Relaxed surfaces of Mn23B6 (Fm-3m)

Miller indices refer to the conventional cell with roughly a = 10.5 Å. A slab's termination, or an adsorbate's site, needn't be the most stable one. Unless it was free, the lattice is the bulk crystal's, which may come from another functional.

A (211) slab (30 B and 115 Mn atoms, net moment 47 μB), relaxed in r2SCAN with the first 45 atoms held:
145
Lattice="7.7352 0 0 0.2204 18.9426 0 0 0 25.3036" pbc="T T F"
B 7.821 10.828 10.671
Mn 2.584 4.186 11.124
Mn 7.911 16.769 11.114
Mn 5.245 4.164 11.202
B 5.714 17.142 11.353
B 2.347 17.197 11.435
Mn 2.224 15.046 11.462
Mn 5.885 15.015 11.483
Mn 1.908 10.19 11.594
Mn 6.007 10.235 11.597
B 1.835 8.059 11.669
B 6.156 8.107 11.681
Mn 1.373 2.198 11.872
Mn 6.423 2.151 11.876
Mn 3.994 8.489 11.873
B 4.022 14.374 12.384
Mn 0.001 0.014 12.621
Mn 2.623 0.062 12.608
Mn 0.09 7.251 12.643
Mn 7.855 11.671 12.637
Mn 2.671 12.595 12.594
Mn 5.33 12.619 12.578
Mn 0.193 14.175 12.622
Mn 4.052 16.534 12.552
Mn 5.3 18.932 12.637
Mn 7.755 4.756 12.659
Mn 2.646 6.317 12.719
Mn 5.264 6.309 12.704
Mn 3.918 2.403 12.751
B 3.894 4.518 12.898
Mn 3.984 10.46 13.341
Mn 1.538 16.797 13.429
Mn 6.612 16.819 13.351
B 1.787 10.833 13.58
Mn 1.958 8.705 13.71
Mn 6.032 8.736 13.689
B 6.155 10.888 13.662
Mn 2.08 3.925 13.824
Mn 5.716 3.881 13.821
B 5.643 1.749 13.896
B 2.229 1.797 13.908
Mn 0.067 2.179 14.1
Mn 2.717 14.784 14.103
Mn 5.402 14.831 14.099
B 0.095 8.065 14.611
Mn 1.532 3.684 7.042
Mn 6.149 3.748 7.004
B 1.839 1.622 7.333
B 5.953 1.703 7.269
Mn 3.895 2.036 7.32
Mn 6.497 14.827 7.334
Mn 1.589 14.919 7.343
Mn 7.877 12.578 7.822
Mn 5.351 6.275 7.877
Mn 3.91 10.068 7.946
Mn 2.498 6.273 8.006
Mn 7.731 1.029 8.055
Mn 2.748 18.777 8.149
Mn 5.396 18.762 8.104
Mn 7.718 5.42 8.184
Mn 2.759 12.639 8.154
Mn 5.234 12.56 8.164
Mn 0.208 7.963 8.299
Mn 4.059 14.989 8.267
B 3.955 7.761 8.386
Mn 7.926 17.399 8.36
B 4.004 17.043 8.565
Mn 3.878 4.054 8.796
Mn 6.538 10.446 8.895
Mn 1.445 10.46 8.969
B 1.715 4.499 9.112
Mn 5.886 2.395 9.25
B 5.98 4.578 9.191
Mn 1.891 2.362 9.314
Mn 5.84 16.5 9.338
Mn 2.207 16.51 9.412
B 2.379 14.418 9.454
B 5.766 14.372 9.468
Mn 0.187 14.791 9.568
Mn 2.608 8.476 9.654
Mn 5.303 8.516 9.668
B 7.728 1.726 10.154
Mn 3.961 6.303 10.238
Mn 7.735 3.884 10.276
Mn 1.533 18.936 10.35
Mn 6.599 18.894 10.324
Mn 3.906 1.506 10.434
Mn 1.296 6.299 10.399
Mn 6.562 6.369 10.392
Mn 3.941 11.035 10.396
Mn 1.433 12.624 10.432
Mn 4.04 13.534 10.428
Mn 4.048 17.972 10.421
Mn 6.593 12.624 10.467
Mn 0.12 8.722 10.576
Mn 0.126 10.199 14.745
Mn 3.938 5.368 14.841
Mn 1.367 6.308 14.845
Mn 6.655 12.685 14.849
Mn 4.091 17.388 14.843
Mn 3.904 0.909 14.857
Mn 6.485 6.284 14.875
Mn 3.997 7.888 14.878
Mn 1.361 12.648 14.85
Mn 6.464 0.012 14.966
Mn 4.042 12.629 14.955
Mn 0.22 15.067 14.982
Mn 1.598 18.94 14.954
B 0.214 17.183 15.144
Mn 7.775 4.144 15.608
Mn 2.645 10.511 15.571
Mn 5.4 10.458 15.641
B 5.585 4.525 15.811
Mn 2.086 2.413 15.868
Mn 5.699 2.4 15.908
B 2.235 4.554 15.879
Mn 6.131 16.593 16.041
B 1.987 14.4 16.148
Mn 2.048 16.551 16.068
B 6.244 14.475 16.155
Mn 4.097 14.879 16.302
Mn 6.573 8.45 16.368
Mn 1.475 8.523 16.374
B 3.844 1.877 16.74
B 3.995 11.131 16.948
Mn 0.075 1.629 16.952
Mn 3.913 3.956 17.007
Mn 2.69 6.375 17.039
Mn 0.177 11.05 16.999
Mn 5.157 6.323 17.147
Mn 2.582 0.165 17.226
Mn 5.236 0.194 17.162
Mn 0.199 13.606 17.154
Mn 4.025 8.909 17.345
Mn 2.653 12.652 17.257
Mn 5.418 12.724 17.32
Mn 0.242 17.982 17.26
Mn 0.151 6.343 17.42
Mn 4.127 16.939 17.753
Mn 1.421 3.931 17.913
Mn 6.453 4.116 17.851
B 2.033 17.294 17.965
B 6.078 17.386 18.026
Mn 2.315 15.132 18.291
Mn 5.928 15.204 18.319
